Relaxed structures from a DFT study of O on As's site at the As core of the 30° Shockley partial in GaAs (F-43m)

They can include metastable forms and reference structures, such as a clean host or a free molecule. Learned potentials proposed many of the starting structures, and made any amorphous part.

The defect in the dipole's cell (As287Ga288O, charge +1), relaxed in r2SCAN:
576
Lattice="21.4436 -19.6645 0.9696 20.3312 19.6645 -0.8532 0 0 16.0337" pbc="T T T"
As 12.493 9.397 -0.359
Ga 28.726 10.266 -0.287
As 17.177 6.119 -0.186
As 24.15 6.13 -0.154
Ga 19.499 6.934 -0.153
Ga 26.456 6.954 -0.206
As 19.485 9.392 -0.168
As 26.431 9.412 -0.213
Ga 14.824 10.207 -0.234
Ga 21.804 10.21 -0.163
As 14.856 12.671 -0.205
Ga 24.135 13.491 -0.16
As 21.905 2.852 -0.072
Ga 17.224 3.663 -0.114
Ga 24.212 3.674 -0.098
As 21.82 12.669 -0.128
Ga 17.186 13.483 -0.135
As 24.182 15.946 -0.085
Ga 22.013 0.397 0.047
As 17.258 15.942 -0.045
Ga 19.591 16.773 -0.021
Ga 14.999 0.397 0.079
Ga 26.862 -2.861 0.238
As 12.674 -0.435 0.168
Ga 12.922 -2.866 0.262
As 29.297 -6.942 0.403
As 31.644 -3.589 0.396
Ga 10.657 -6.071 0.484
Ga 31.625 -6.073 0.496
As 10.612 -3.594 0.47
As 8.382 -6.955 0.591
Ga 6.165 -2.902 0.685
Ga 34 -2.811 0.861
As 6.453 -0.458 0.853
Ga 4.138 0.41 0.975
As 41.23 -0.428 1.117
Ga 38.941 0.412 1.174
As 4.276 2.866 1.206
As 34.168 -0.368 1.291
Ga 6.644 3.625 1.287
As 6.664 6.099 1.387
Ga 34.491 3.752 1.508
As 34.527 6.196 1.54
Ga 8.993 6.92 1.555
Ga 11.33 10.247 1.617
As 11.297 2.685 1.698
As 32.192 2.995 1.678
As 13.644 6.062 1.722
Ga 29.907 7.013 1.671
As 29.886 9.456 1.69
Ga 13.653 3.576 1.798
Ga 27.678 3.685 1.849
As 27.62 6.144 1.788
Ga 15.978 6.903 1.802
Ga 22.989 6.945 1.849
As 15.984 9.373 1.782
As 22.97 9.405 1.838
Ga 18.312 10.197 1.833
Ga 25.282 10.234 1.8
As 25.292 12.697 1.834
As 18.413 2.853 1.907
As 25.379 2.858 1.909
Ga 20.73 3.667 1.918
As 20.674 6.124 1.858
As 18.341 12.661 1.87
Ga 20.664 13.483 1.885
Ga 23.058 16.773 1.947
As 23.211 -0.422 2.047
As 30.044 -0.41 1.952
Ga 25.514 0.402 2.008
As 20.732 15.943 1.971
As 16.201 -0.418 2.084
Ga 18.517 0.401 2.052
As 18.741 -16.788 2.214
Ga 21.057 -15.961 2.179
As 21.04 -3.687 2.188
Ga 16.369 -2.869 2.205
Ga 23.354 -2.875 2.191
Ga 11.294 0.207 2.168
As 21.117 -13.506 2.258
Ga 16.501 -12.666 2.314
Ga 23.44 -12.691 2.269
As 16.504 -10.215 2.336
As 23.458 -10.234 2.295
Ga 18.815 -9.406 2.293
Ga 25.786 -9.427 2.339
As 18.789 -6.952 2.273
As 25.773 -6.967 2.309
Ga 14.138 -6.129 2.342
Ga 21.103 -6.142 2.258
As 14.068 -3.68 2.283
As 28.053 -3.683 2.284
Ga 30.373 -2.824 2.321
Ga 11.856 -9.378 2.447
Ga 28.098 -6.141 2.38
Ga 32.17 0.654 2.382
As 30.453 -10.266 2.486
As 11.824 -6.918 2.457
As 32.794 -6.938 2.536
Ga 9.53 -2.637 2.508
O 9.548 -0.665 2.508
Ga 7.271 -6.125 2.621
As 7.287 -3.657 2.692
Ga 35.135 -6.154 2.755
As 35.193 -3.693 2.845
Ga 7.815 0.228 2.836
Ga 37.549 -2.893 2.934
As 2.922 -0.428 2.942
Ga 0.617 0.415 3.019
As 37.794 -0.438 3.156
Ga 35.509 0.367 3.259
As 7.863 2.722 3.281
As 35.622 2.856 3.463
Ga 10.166 3.602 3.631
As 10.166 6.077 3.601
Ga 33.373 7.015 3.554
As 12.495 9.398 3.648
Ga 31.085 3.854 3.69
As 31.048 6.27 3.678
Ga 12.491 6.921 3.7
Ga 28.733 10.24 3.716
As 14.891 2.836 3.842
As 28.841 2.864 3.841
As 17.173 6.113 3.822
Ga 26.46 6.955 3.797
As 19.483 9.388 3.839
As 26.429 9.408 3.794
Ga 14.823 10.213 3.773
Ga 21.802 10.208 3.844
As 14.849 12.679 3.803
As 21.907 2.851 3.93
Ga 17.222 3.657 3.888
Ga 24.212 3.67 3.906
As 24.154 6.127 3.85
Ga 19.496 6.93 3.853
As 21.819 12.667 3.88
Ga 17.18 13.486 3.874
Ga 24.134 13.491 3.855
As 24.18 15.947 3.938
As 19.733 -0.419 4.045
Ga 22.036 0.398 4.033
Ga 28.914 0.381 3.976
As 17.245 15.946 3.971
Ga 19.577 16.775 3.984
As 26.627 -0.423 4.053
Ga 14.974 0.392 4.055
As 22.212 -16.787 4.173
Ga 17.585 -15.964 4.231
Ga 24.549 -15.971 4.181
As 17.559 -3.687 4.202
As 24.533 -3.696 4.218
Ga 19.863 -2.872 4.176
As 12.633 -0.46 4.178
As 17.645 -13.505 4.302
As 24.602 -13.512 4.271
Ga 19.958 -12.686 4.267
Ga 26.939 -12.709 4.338
As 19.972 -10.229 4.294
Ga 15.344 -9.402 4.345
Ga 22.29 -9.416 4.293
As 15.316 -6.954 4.327
As 22.271 -6.96 4.271
Ga 24.593 -6.153 4.297
Ga 17.623 -6.14 4.273
Ga 12.921 -2.891 4.313
Ga 26.851 -2.87 4.253
As 13.035 -10.208 4.418
As 26.96 -10.241 4.356
As 29.301 -6.939 4.411
As 31.66 -3.587 4.4
Ga 29.291 -9.416 4.463
Ga 10.655 -6.098 4.471
Ga 31.63 -6.072 4.502
As 10.608 -3.616 4.5
As 8.381 -6.977 4.606
Ga 6.16 -2.887 4.749
As 6.466 -0.443 4.847
Ga 34.038 -2.848 4.854
Ga 4.135 0.408 4.932
Ga 32.25 0.651 4.867
As 41.193 -0.424 5.114
Ga 38.894 0.414 5.2
As 4.271 2.862 5.209
As 34.375 -0.433 5.284
Ga 6.636 3.621 5.269
As 6.663 6.098 5.367
Ga 34.509 3.759 5.478
As 34.533 6.2 5.536
As 32.227 2.977 5.64
Ga 8.99 6.921 5.568
Ga 11.328 10.247 5.625
As 11.38 2.775 5.724
As 13.672 6.106 5.736
Ga 29.901 7.013 5.709
As 29.886 9.45 5.711
Ga 13.708 3.64 5.822
Ga 27.668 3.686 5.827
As 27.614 6.143 5.796
Ga 16 6.928 5.813
As 15.994 9.39 5.788
As 22.955 9.387 5.845
Ga 18.319 10.204 5.84
Ga 25.265 10.2 5.812
As 25.257 12.649 5.849
As 30.238 -0.353 5.949
As 18.421 2.851 5.909
As 25.371 2.855 5.917
Ga 20.734 3.664 5.922
As 20.672 6.119 5.863
Ga 22.985 6.933 5.854
As 18.342 12.664 5.874
Ga 20.663 13.485 5.891
As 16.257 -0.425 6.032
Ga 18.558 0.4 6.024
Ga 25.478 0.4 6.041
As 20.72 15.944 5.975
Ga 23.037 16.783 5.955
As 23.186 -0.425 6.062
As 18.729 -16.787 6.223
Ga 21.049 -15.961 6.185
As 21.036 -3.688 6.194
Ga 16.401 -2.875 6.201
Ga 23.349 -2.878 6.199
As 21.112 -13.504 6.265
Ga 16.506 -12.664 6.316
Ga 23.436 -12.688 6.272
As 16.504 -10.216 6.341
As 23.458 -10.229 6.301
Ga 18.814 -9.406 6.3
Ga 25.787 -9.42 6.348
As 18.788 -6.953 6.279
As 25.78 -6.957 6.317
Ga 14.158 -6.164 6.341
Ga 21.101 -6.143 6.266
As 14.116 -3.716 6.282
As 28.075 -3.662 6.29
Ga 30.402 -2.787 6.32
Ga 11.597 0.361 6.277
Ga 11.871 -9.426 6.432
As 11.854 -6.983 6.419
Ga 28.107 -6.126 6.387
As 30.452 -10.266 6.494
As 32.79 -6.938 6.546
Ga 7.228 -6.205 6.64
Ga 9.527 -2.994 6.641
As 7.228 -3.772 6.728
Ga 35.129 -6.153 6.773
As 35.177 -3.691 6.878
Ga 37.526 -2.879 6.949
As 2.898 -0.417 6.913
Ga 0.605 0.418 6.992
Ga 7.361 0.411 6.996
As 37.712 -0.416 7.194
As 9.524 -0.622 7.313
Ga 35.412 0.449 7.339
As 7.77 2.834 7.319
As 35.599 2.91 7.483
Ga 10.157 3.591 7.649
As 10.156 6.074 7.612
Ga 33.374 6.99 7.561
Ga 31.084 3.729 7.678
As 31.068 6.181 7.677
Ga 12.486 6.928 7.711
As 12.493 9.403 7.657
Ga 28.722 10.228 7.731
As 28.81 2.884 7.841
As 17.19 6.129 7.831
Ga 26.453 6.937 7.809
As 19.485 9.394 7.849
As 26.424 9.389 7.805
Ga 14.825 10.211 7.781
As 14.853 12.674 7.809
Ga 28.993 0.438 7.914
As 14.944 2.847 7.852
As 21.906 2.849 7.94
Ga 17.253 3.676 7.898
Ga 24.211 3.668 7.916
As 24.146 6.122 7.86
Ga 19.509 6.938 7.862
Ga 21.8 10.206 7.854
As 21.804 12.662 7.891
Ga 17.182 13.485 7.878
Ga 24.114 13.48 7.865
As 24.141 15.934 7.945
As 26.689 -0.411 8.034
Ga 22.022 0.394 8.049
As 17.247 15.944 7.968
Ga 19.574 16.776 7.989
As 19.723 -0.419 8.057
Ga 15.202 0.405 8.061
As 22.206 -16.786 8.176
Ga 17.581 -15.956 8.243
Ga 24.54 -15.964 8.187
As 17.566 -3.69 8.214
As 24.537 -3.687 8.225
Ga 19.867 -2.871 8.187
As 12.96 -0.462 8.151
As 17.64 -13.498 8.313
As 24.598 -13.508 8.274
Ga 19.954 -12.682 8.276
Ga 26.94 -12.721 8.338
As 19.97 -10.225 8.303
Ga 22.289 -9.412 8.301
As 15.319 -6.968 8.341
As 22.271 -6.955 8.279
Ga 17.623 -6.144 8.282
Ga 24.594 -6.146 8.304
Ga 12.984 -2.922 8.3
Ga 26.858 -2.861 8.254
As 13.032 -10.229 8.429
As 26.96 -10.249 8.36
Ga 15.342 -9.417 8.357
As 29.296 -6.939 8.42
As 31.645 -3.586 8.412
Ga 29.288 -9.415 8.471
Ga 10.731 -6.302 8.481
Ga 31.625 -6.071 8.512
As 10.755 -3.898 8.497
As 8.392 -7.006 8.615
Ga 6.108 -2.895 8.748
Ga 34.001 -2.809 8.877
As 6.158 -0.43 8.928
Ga 3.92 0.435 8.996
As 41.213 -0.423 9.103
Ga 38.927 0.414 9.176
As 4.229 2.878 9.231
As 34.174 -0.365 9.307
Ga 6.598 3.666 9.313
As 6.646 6.128 9.399
Ga 34.49 3.758 9.527
As 34.522 6.203 9.564
Ga 8.987 6.925 9.58
Ga 11.328 10.252 9.635
As 11.43 2.799 9.711
As 32.191 2.996 9.696
As 13.687 6.126 9.739
Ga 29.905 6.995 9.689
As 29.892 9.431 9.708
Ga 13.742 3.667 9.818
As 27.617 6.132 9.806
Ga 16.012 6.942 9.82
As 15.997 9.401 9.799
Ga 25.269 10.205 9.817
As 25.266 12.656 9.849
As 9.589 -0.633 9.858
As 18.433 2.856 9.924
As 25.374 2.854 9.927
Ga 20.741 3.67 9.934
Ga 27.674 3.677 9.868
As 20.677 6.124 9.875
Ga 22.988 6.936 9.866
As 22.959 9.39 9.854
Ga 18.32 10.21 9.85
As 18.335 12.669 9.887
Ga 20.653 13.485 9.903
As 30.045 -0.408 9.971
Ga 25.505 0.399 10.028
As 20.7 15.942 9.989
Ga 23.011 16.775 9.966
As 16.319 -0.422 10.094
As 23.199 -0.422 10.067
Ga 11.783 0.383 10.105
Ga 18.597 0.405 10.067
As 18.731 -16.787 10.226
Ga 21.045 -15.957 10.189
As 21.037 -3.684 10.208
Ga 16.42 -2.875 10.22
Ga 23.351 -2.875 10.21
As 21.111 -13.502 10.271
Ga 16.499 -12.666 10.334
Ga 23.435 -12.687 10.28
As 23.454 -10.229 10.309
Ga 18.811 -9.405 10.312
As 18.785 -6.95 10.294
As 25.771 -6.965 10.324
Ga 21.099 -6.141 10.277
As 14.136 -3.718 10.302
As 28.051 -3.681 10.302
Ga 30.373 -2.823 10.339
As 16.5 -10.216 10.358
Ga 25.784 -9.427 10.352
Ga 14.166 -6.168 10.356
Ga 28.096 -6.139 10.397
Ga 32.173 0.655 10.4
As 30.451 -10.261 10.503
Ga 11.886 -9.465 10.469
As 11.884 -7.039 10.479
Ga 9.579 -3.026 10.452
As 32.794 -6.935 10.552
Ga 7.238 -6.188 10.635
As 7.255 -3.748 10.699
Ga 35.135 -6.152 10.772
As 35.193 -3.691 10.863
Ga 7.499 0.366 10.88
Ga 37.547 -2.889 10.953
As 2.788 -0.425 10.975
Ga 0.521 0.422 11.044
As 37.803 -0.435 11.175
Ga 35.515 0.369 11.279
As 7.812 2.802 11.301
As 35.62 2.86 11.483
Ga 10.184 3.579 11.647
As 10.166 6.067 11.611
Ga 33.374 7.013 11.593
Ga 31.085 3.852 11.711
As 31.048 6.268 11.702
Ga 12.49 6.931 11.715
As 12.494 9.406 11.665
Ga 28.733 10.226 11.73
As 17.189 6.129 11.839
Ga 26.459 6.948 11.816
As 26.429 9.398 11.81
Ga 14.825 10.219 11.791
As 14.848 12.684 11.822
As 14.936 2.853 11.86
As 28.84 2.863 11.861
Ga 17.248 3.674 11.906
Ga 24.21 3.668 11.927
As 24.152 6.123 11.87
Ga 19.508 6.938 11.871
As 19.487 9.395 11.856
Ga 21.802 10.209 11.862
As 21.811 12.666 11.895
Ga 17.179 13.489 11.895
Ga 24.122 13.487 11.864
As 24.165 15.941 11.936
Ga 28.911 0.381 11.995
As 21.905 2.851 11.953
As 17.24 15.948 11.993
Ga 19.569 16.778 12.012
As 19.733 -0.415 12.098
As 26.623 -0.422 12.073
Ga 15.131 0.404 12.065
Ga 22.036 0.397 12.068
As 22.182 -16.783 12.191
Ga 24.514 -15.952 12.203
As 17.566 -3.683 12.24
As 24.53 -3.696 12.238
Ga 19.869 -2.869 12.205
As 12.864 -0.435 12.152
Ga 17.583 -15.963 12.251
As 17.644 -13.503 12.323
As 24.589 -13.498 12.289
Ga 19.957 -12.686 12.287
As 19.969 -10.227 12.314
Ga 22.289 -9.416 12.312
As 22.268 -6.958 12.29
Ga 24.591 -6.154 12.315
Ga 17.623 -6.137 12.302
Ga 12.955 -2.89 12.282
Ga 26.848 -2.869 12.272
Ga 26.927 -12.698 12.361
As 26.957 -10.233 12.374
Ga 15.343 -9.403 12.375
As 15.317 -6.955 12.366
As 29.3 -6.937 12.428
As 31.661 -3.585 12.418
As 13.036 -10.211 12.479
Ga 29.29 -9.413 12.482
Ga 10.712 -6.202 12.469
Ga 31.631 -6.071 12.52
As 10.696 -3.775 12.468
As 8.399 -6.998 12.609
Ga 6.137 -2.876 12.729
Ga 34.041 -2.848 12.873
As 6.256 -0.418 12.865
Ga 32.255 0.649 12.885
Ga 3.993 0.419 12.956
As 41.182 -0.422 13.171
Ga 38.886 0.412 13.239
As 4.239 2.87 13.219
As 34.382 -0.433 13.304
Ga 6.607 3.644 13.288
As 6.652 6.114 13.393
Ga 34.511 3.758 13.505
As 34.535 6.2 13.57
Ga 8.991 6.915 13.579
Ga 11.328 10.247 13.644
As 9.441 -0.564 13.658
As 11.411 2.79 13.722
As 32.229 2.976 13.66
As 13.681 6.122 13.745
Ga 29.902 7.021 13.732
As 29.886 9.461 13.735
Ga 13.715 3.661 13.821
Ga 27.669 3.689 13.848
As 27.615 6.147 13.817
Ga 16.006 6.938 13.826
As 15.998 9.399 13.805
Ga 25.269 10.209 13.823
As 18.417 2.854 13.937
As 25.372 2.857 13.937
Ga 20.732 3.665 13.946
As 20.672 6.121 13.884
Ga 22.986 6.936 13.873
As 22.959 9.391 13.862
Ga 18.323 10.209 13.858
As 18.347 12.668 13.893
As 25.267 12.66 13.852
Ga 20.668 13.489 13.909
As 30.24 -0.353 13.965
As 20.73 15.947 13.993
Ga 23.051 16.783 13.966
As 16.229 -0.413 14.125
As 23.184 -0.424 14.094
Ga 11.597 0.345 14.105
Ga 18.538 0.402 14.087
Ga 25.477 0.401 14.065
As 18.725 -16.788 14.245
Ga 21.043 -15.96 14.211
As 21.034 -3.687 14.223
Ga 16.389 -2.864 14.232
Ga 23.348 -2.878 14.223
As 21.111 -13.503 14.287
Ga 16.507 -12.662 14.341
Ga 23.435 -12.686 14.299
As 23.458 -10.228 14.321
Ga 18.814 -9.404 14.323
As 18.786 -6.951 14.307
As 25.781 -6.958 14.336
Ga 21.1 -6.142 14.289
As 14.096 -3.688 14.304
As 28.076 -3.662 14.307
Ga 30.402 -2.788 14.338
As 16.504 -10.212 14.37
Ga 25.788 -9.421 14.37
Ga 14.143 -6.137 14.37
Ga 28.108 -6.127 14.405
Ga 9.524 -2.837 14.437
As 30.452 -10.269 14.51
Ga 11.862 -9.386 14.493
As 11.834 -6.933 14.507
As 32.79 -6.939 14.565
Ga 7.239 -6.181 14.624
As 7.263 -3.749 14.684
Ga 35.129 -6.153 14.794
As 35.178 -3.691 14.899
Ga 7.587 0.37 14.868
Ga 37.528 -2.88 14.975
As 2.92 -0.42 14.991
Ga 0.622 0.415 15.056
As 37.713 -0.419 15.231
As 7.784 2.812 15.301
Ga 35.414 0.444 15.363
As 35.603 2.903 15.503
Ga 10.138 3.577 15.634
As 10.159 6.064 15.621
Ga 33.37 7.008 15.59
Ga 31.087 3.734 15.696
As 31.069 6.188 15.698
Ga 12.482 6.918 15.724
Ga 28.998 0.44 15.93
As 14.901 2.841 15.866
As 28.814 2.887 15.858
As 26.696 -0.41 16.05
As 19.707 -0.418 16.103
As 22.211 -16.787 16.199
Ga 24.547 -15.967 16.208
As 17.548 -3.682 16.245
As 24.541 -3.689 16.243
Ga 19.855 -2.871 16.213
Ga 17.584 -15.958 16.267
As 17.644 -13.5 16.333
As 24.602 -13.511 16.3
Ga 19.958 -12.684 16.298
As 19.974 -10.227 16.322
Ga 22.292 -9.414 16.322
As 22.275 -6.957 16.298
Ga 17.614 -6.136 16.308
Ga 24.597 -6.147 16.322
Ga 26.944 -12.724 16.37
As 26.962 -10.252 16.385
Ga 15.336 -9.399 16.38
As 15.305 -6.947 16.369
As 13.025 -10.205 16.472
Ga 29.29 -9.419 16.488
